Relaxed structures: R-3m KErS2(0001) on P-3m1 SnSe2(0001)

2 cells of KErS2(0001) on 2 of SnSe2(0001), with [11-20] along [11-20]; the film is strained by −3.6% and −3.6% in the plane and +2.7% along its normal. The learned potential PET-MAD placed the film on the substrate, for up to three pairs of terminations. DFT then relaxed up to 6 Å on each side of the interface, with the rest of the substrate held and the rest of the film rigid, and the same atoms of each slab alone.

The interface (6 Er, 6 K, 12 S, 16 Se and 8 Sn atoms), relaxed in r2SCAN+rVV10:
48
Lattice="3.8345 0 0 0 6.6416 0 0 0 60.48" pbc="T T F"
Se 1.925 1.112 7.111
Se 0.008 4.433 7.111
Sn 0.008 0.003 8.679
Sn 1.925 3.324 8.679
Se 0.005 2.217 10.252
Se 1.922 5.537 10.252
Se 1.917 1.107 13.286
Se 0 4.428 13.286
Sn 0 0 14.861
Sn 1.917 3.321 14.861
Se 0 2.214 16.437
Se 1.917 5.535 16.437
Se 1.917 1.107 19.506
Se 0 4.428 19.506
Sn 0 0 21.081
Sn 1.917 3.321 21.081
Se 0 2.214 22.657
Se 1.917 5.535 22.657
Se 1.912 1.119 25.675
Se 3.83 4.457 25.66
Sn 3.829 0.013 27.244
Sn 1.913 3.344 27.209
Se 3.831 2.232 28.824
Se 1.912 5.547 28.833
K 1.914 1.175 31.474
S 3.831 0.065 33.534
S 1.914 3.391 33.54
Er 3.831 2.295 35.036
Er 1.914 5.589 35.023
S 1.914 1.169 36.585
S 3.831 4.504 36.589
K 3.831 0.071 38.773
K 1.914 3.392 38.773
S 3.831 2.284 40.976
S 1.913 5.605 40.976
Er 1.914 1.179 42.506
Er 3.832 4.499 42.506
S 3.832 0.072 44.036
S 1.914 3.393 44.036
K 3.831 2.285 46.236
K 1.914 5.606 46.236
S 1.913 1.185 48.407
S 3.83 4.491 48.399
Er 3.83 0.054 49.964
Er 1.912 3.404 49.973
S 3.831 2.301 51.534
S 1.915 5.593 51.518
K 1.916 1.16 53.432

The strained slab of R-3m KErS2(0001) alone (6 Er, 6 K and 12 S atoms), relaxed in r2SCAN+rVV10:
24
Lattice="3.8345 0 0 0 6.6416 0 0 0 35.84" pbc="T T F"
K 1.917 1.191 7.066
S 3.834 0.058 8.935
S 1.916 3.411 8.936
Er 3.834 2.306 10.464
Er 1.916 5.591 10.464
S 1.916 1.177 11.985
S 3.834 4.509 11.995
K 3.833 0.074 14.187
K 1.916 3.395 14.187
S 3.833 2.287 16.39
S 1.915 5.608 16.39
Er 1.916 1.182 17.92
Er 3.834 4.502 17.92
S 3.833 0.075 19.45
S 1.916 3.396 19.45
K 3.833 2.288 21.65
K 1.916 5.609 21.65
S 1.915 1.188 23.821
S 3.832 4.494 23.812
Er 3.831 0.057 25.378
Er 1.914 3.406 25.387
S 3.833 2.304 26.947
S 1.917 5.596 26.932
K 1.918 1.163 28.845
